Relaxed surfaces of La2LiTaO6 (P21/c)

Miller indices refer to the conventional cell with roughly a = 5.6 Å, b = 5.8 Å, c = 9.7 Å, beta = 125.2°. A slab's termination, or an adsorbate's site, needn't be the most stable one. Unless it was free, the lattice is the bulk crystal's, which may come from another functional.

A (011) slab (24 La, 12 Li, 72 O and 12 Ta atoms), relaxed in r2SCAN:
120
Lattice="11.25 0 0 5.5809 9.8349 0 0 0 29.6624" pbc="T T F"
Li 11.199 6.324 8.342
Li 2.675 1.453 8.419
O 7.04 0.13 8.935
O 1.442 0.23 8.983
O 2.182 3.139 8.967
O 12.905 6.028 9.031
O 7.851 3.172 9.056
O 10.091 5.054 9.128
O 4.447 4.969 9.17
O 7.305 6.05 9.184
O 10.658 7.914 9.194
O 4.223 0.908 9.292
O 5.036 8.005 9.281
La 14.001 8.101 9.367
O 9.861 0.94 9.464
La 5.605 2.983 9.467
La 11.133 2.965 9.53
La 8.341 8.067 9.451
Ta 2.748 4.696 9.975
Ta 8.38 4.704 10.016
Ta 11.201 9.607 10.108
Ta 5.56 9.632 10.185
La 5.572 6.373 11.122
O 12.404 4.336 11.236
O 6.886 8.536 11.223
O 12.493 8.518 11.17
O 6.047 1.373 11.258
O 11.734 1.4 11.342
O 3.786 3.494 11.304
O 9.475 3.505 11.317
O 6.799 4.315 11.271
O 14.432 6.236 11.258
La 11.199 6.388 11.29
O 8.861 6.229 11.354
La 8.431 1.352 11.504
O 9.792 9.074 11.537
La 2.835 1.325 11.571
O 15.429 9.116 11.611
Li 8.27 7.973 12.638
Li 13.915 8.007 12.625
Li 5.566 3.006 12.674
Li 11.188 2.982 12.67
O 6.693 6.754 13.289
O 12.364 6.813 13.34
La 8.304 4.83 13.404
La 13.949 4.822 13.382
O 7.798 9.765 13.589
O 13.415 9.773 13.572
O 4.356 1.67 13.68
O 9.99 1.692 13.707
La 5.46 9.423 13.734
O 1.708 2.671 13.771
O 7.326 2.669 13.767
O 10.666 4.636 13.847
La 11.093 9.424 13.754
O 5.006 4.597 13.914
O 9.658 7.286 14.053
O 15.259 7.258 14.061
Ta 2.768 1.36 14.831
Ta 8.393 1.36 14.831
Ta 5.559 6.278 14.831
Ta 11.184 6.278 14.831
O 7.109 5.298 15.602
O 12.71 5.27 15.609
O 6.112 7.959 15.748
O 11.702 7.92 15.815
O 3.829 0.049 15.891
O 9.461 0.052 15.896
La 5.658 3.133 15.929
La 11.274 3.132 15.909
O 6.797 1.029 15.956
O 1.181 1.05 15.982
O 3.32 2.791 16.073
O 8.952 2.782 16.09
O 10.003 5.742 16.323
La 8.419 7.733 16.281
La 14.063 7.726 16.259
O 4.424 5.801 16.373
Li 8.453 4.549 17.037
Li 2.848 4.583 17.024
Li 5.552 9.55 16.989
Li 11.179 9.573 16.992
La 2.701 1.395 18.091
O 6.938 3.44 18.052
O 12.576 3.481 18.125
La 8.356 1.369 18.158
O 5.053 1.32 18.32
O 13.507 6.326 18.309
O 12.892 9.051 18.345
O 10.74 1.348 18.404
O 4.232 4.02 18.439
La 11.169 6.168 18.372
O 7.936 6.319 18.404
O 9.963 8.219 18.427
O 15.569 8.241 18.391
O 7.332 9.061 18.358
O 9.875 4.037 18.493
La 5.546 6.182 18.54
Ta 5.557 2.924 19.477
Ta 11.166 2.948 19.555
Ta 13.987 7.852 19.646
Ta 8.369 7.86 19.688
La 11.235 9.591 20.133
O 6.926 1.781 20.199
La 2.777 4.488 20.212
La 5.512 9.572 20.195
La 8.366 4.455 20.295
O 1.314 1.812 20.37
O 6.081 4.55 20.381
O 11.71 4.642 20.468
O 3.812 6.506 20.478
O 12.277 7.501 20.535
O 6.671 7.586 20.492
O 9.463 6.528 20.632
O 14.516 9.383 20.607
O 4.095 2.491 20.68
O 9.746 2.591 20.727
O 8.936 9.417 20.696
Li 2.862 1.268 21.244
Li 11.168 6.231 21.321

A (011) slab (12 La, 6 Li, 36 O and 6 Ta atoms), relaxed in r2SCAN with the first 20 atoms held:
60
Lattice="5.625 0 0 -0.0441 9.8349 0 0 0 28.8953" pbc="T T F"
O 4.588 2.932 12.494
La 2.881 4.987 12.672
O 3.374 0.079 12.797
O 3.871 7.177 12.982
O 1.204 8.125 12.959
La 0.091 0.407 13.137
O 0.539 5.209 13.089
O 1.631 2.615 13.389
Ta 0.022 3.557 14.064
Ta 2.812 8.475 14.064
O 4.038 4.499 14.739
O 5.13 1.906 15.039
La 5.578 6.707 14.991
O 1.754 9.773 15.146
O 4.421 8.824 15.169
O 2.295 7.035 15.331
La 2.788 2.127 15.456
O 1.081 4.183 15.634
Li 0.044 0.335 16.401
Li 2.835 5.252 16.401
O 4.511 9.492 7.951
La 2.945 1.427 8.051
O 3.362 6.577 8.309
O 0.72 1.817 8.537
O 3.698 3.625 8.455
O 1.02 4.852 8.506
La -0.03 6.906 8.6
O 1.574 9.085 8.755
Ta 2.756 5.07 9.3
Ta 0.04 0.207 9.397
O 4.029 1.188 10.079
La 5.553 3.388 10.225
O 5.124 8.371 10.449
O 4.372 5.456 10.548
O 1.727 6.413 10.586
La 2.763 8.463 10.689
O 2.235 3.731 10.797
O 1.057 0.787 11.092
Li 2.765 1.886 11.554
Li 0.029 6.744 11.647
La 2.885 8.421 17.211
O 4.301 6.336 17.453
La 0.031 3.73 17.59
O 3.902 0.792 17.742
O 3.261 3.545 17.699
O 1.215 1.633 17.778
O 1.4 5.88 17.83
O 0.507 8.548 17.754
Ta 0.048 6.929 18.822
Ta 2.816 2.006 18.964
La 5.606 0.3 19.477
La 2.848 5.381 19.56
O 4.248 8.034 19.648
O 5.162 5.24 19.779
O 4.503 2.348 19.906
O 1.745 3.345 19.931
O 2.269 0.49 20.055
O 1.441 7.3 20.127
Li 2.69 8.588 20.485
Li 0.038 3.634 20.582

A (010) slab (8 La, 4 Li, 24 O and 4 Ta atoms), relaxed in r2SCAN:
40
Lattice="5.625 0 0 -0.0441 7.9615 0 0 0 27.5772" pbc="T T F"
O 3.953 7.372 7.994
O 1.098 0.275 8.53
Ta 2.845 0.054 9.278
La 5.553 6.195 9.261
O 3.331 1.939 9.402
O 2.239 6.061 9.723
La 0.028 1.817 9.929
Li 2.935 3.808 9.872
O 4.626 4.34 10.57
O 4.374 7.647 10.627
O 1.752 0.394 11.186
O 1.556 3.569 11.19
La 2.786 6.125 12.04
O 5.078 2.084 12.228
Ta 5.58 4.031 12.314
Li 5.611 0.019 12.463
O 0.426 5.929 12.466
La 2.717 1.988 12.615
O 3.958 4.365 13.358
O 3.826 7.623 13.65
O 1.035 3.643 13.927
O 1.168 0.384 14.219
La 5.507 5.968 14.962
O 3.261 1.948 15.111
Li 2.777 4 15.115
Ta 2.789 0.05 15.263
O 2.243 6.064 15.349
La -0.005 2.144 15.537
O 4.542 4.375 16.391
O 4.346 7.55 16.387
O 1.836 0.359 17.008
O 1.584 3.667 16.951
La 2.819 5.798 17.648
Li 0.1 7.789 17.706
O 5.074 2.08 17.854
O 0.496 5.92 18.175
La 2.763 2.214 18.316
Ta 0.01 4.035 18.299
O 3.888 4.255 19.047
O 1.163 3.392 19.583

A (100) slab (12 La, 6 Li, 36 O and 6 Ta atoms), relaxed in r2SCAN:
60
Lattice="5.774 0 0 0 9.7228 0 0 0 29.4581" pbc="T T F"
Li 0.18 9.566 8.365
O 1.954 9.054 8.54
O 0.911 4.069 8.679
O 4.739 8.4 9.102
La 2.568 1.754 9.207
La 0.342 6.412 9.202
O 3.936 3.575 9.301
O 0.104 1.404 9.36
O 2.704 6.345 9.368
Ta 2.968 8.177 9.915
Ta 5.678 3.245 10.038
O 3.098 0.253 10.842
O 5.58 5.063 10.944
O 1.637 2.904 11.144
O 1.266 7.836 11.058
La 3.128 4.892 11.293
La 5.471 9.69 11.417
O 3.982 7.498 11.583
O 4.709 2.524 11.701
Li 2.946 1.629 12.524
Li 5.688 6.441 12.557
O 1.123 0.605 13.232
O 1.764 5.51 13.185
La 2.591 8.119 13.424
La 0.266 3.275 13.473
O 4.14 0.245 13.623
O 4.489 5.16 13.584
O 2.685 3.022 14.07
O 0.175 7.865 14.063
Ta 2.885 4.894 14.701
Ta 5.772 0.004 14.757
O 5.572 1.876 15.388
O 3.062 6.756 15.396
O 1.253 4.653 15.835
O 1.602 9.461 15.874
La 3.153 1.623 15.985
La 5.478 6.502 16.034
O 4.01 4.293 16.226
O 4.651 9.111 16.273
Li 0.059 3.269 16.934
Li 2.801 8.179 16.901
O 1.822 2.374 17.757
O 1.095 7.123 17.875
La 2.584 4.93 18.041
La 0.241 0.006 18.165
O 4.524 1.994 18.314
O 4.153 6.785 18.4
O 2.693 9.557 18.515
O 0.211 4.645 18.616
Ta 2.791 1.653 19.42
Ta 0.081 6.444 19.543
O 2.991 3.494 20.098
O 5.591 8.276 20.09
O 1.049 1.323 20.157
La 5.455 3.144 20.251
La 3.229 8.209 20.256
O 1.852 6.221 20.356
O 3.798 0.829 20.779
O 4.841 5.567 20.918
Li 3.067 5.055 21.093

A (10-2) slab (12 La, 6 Li, 36 O and 6 Ta atoms), relaxed in r2SCAN:
60
Lattice="5.774 0 0 0 9.7737 0 0 0 29.3862" pbc="T T F"
Li 2.795 1.423 8.312
O 5.419 4.412 8.482
O 3.128 9.424 8.615
O 1.171 1.891 9.027
La 3.275 5.088 9.185
O 1.735 6.878 9.162
La 5.455 0.028 9.317
O 4.16 2.148 9.424
O 4.487 7.196 9.572
Ta 0.034 3.249 9.883
Ta 2.84 8.175 10.03
O 1.64 4.159 10.619
O 1.252 9.083 10.84
O 4.672 4.431 11.097
La 0.333 6.429 11.226
O 3.98 9.392 11.242
La 2.593 1.623 11.308
O 0.161 1.96 11.556
O 2.728 6.864 11.653
Li 0.026 0.012 12.5
Li 2.907 4.947 12.537
O 3.076 2.933 13.201
O 5.604 7.788 13.176
La 5.515 3.246 13.492
O 1.067 5.27 13.515
La 3.172 8.196 13.523
O 1.811 0.448 13.579
O 4.557 0.745 14.095
O 4.124 5.568 14.065
Ta 2.892 1.653 14.734
Ta 0.005 6.496 14.652
O 1.237 2.582 15.322
O 1.67 7.404 15.292
O 4.698 7.702 15.807
O 3.954 2.879 15.871
La 2.628 4.903 15.894
La 0.285 9.727 15.863
O 2.717 0.362 16.21
O 0.189 5.216 16.185
Li 0.02 3.202 16.849
Li 2.913 8.137 16.886
O 5.615 1.286 17.733
O 3.048 6.19 17.831
La 5.48 6.526 18.078
O 1.093 8.532 18.144
La 3.22 1.72 18.16
O 1.785 3.718 18.289
O 4.139 8.84 18.546
O 4.527 3.99 18.768
Ta 5.727 9.749 19.356
Ta 2.921 4.901 19.503
O 1.6 0.953 19.814
O 1.273 6.002 19.962
La 2.568 8.122 20.069
O 4.622 1.271 20.224
La 0.388 3.062 20.201
O 4.058 6.258 20.359
O 0.241 8.499 20.771
O 2.532 3.738 20.904
Li 5.682 6.726 21.074
